Relaxed crystal structures

Zn5In2Te8 (P2), relaxed in r2SCAN+rVV10:
{"group": "P2", "cell": {"a": 6.133, "b": 12.285, "c": 6.115, "beta": 90.18}, "sites": [["In", "1d", 0.5, 0, 0.5], ["In", "1b", 0, 0.256, 0.5], ["Zn", "1c", 0.5, 0.2561, 0], ["Zn", "1a", 0, 0.5195, 0], ["Zn", "1d", 0.5, 0.5187, 0.5], ["Zn", "1b", 0, 0.7662, 0.5], ["Zn", "1c", 0.5, 0.7656, 0], ["Te", "2e", 0.2352, 0.1256, 0.2132], ["Te", "2e", 0.2609, 0.3932, 0.7611], ["Te", "2e", 0.2499, 0.639, 0.2513], ["Te", "2e", 0.2234, 0.8868, 0.7769]]}
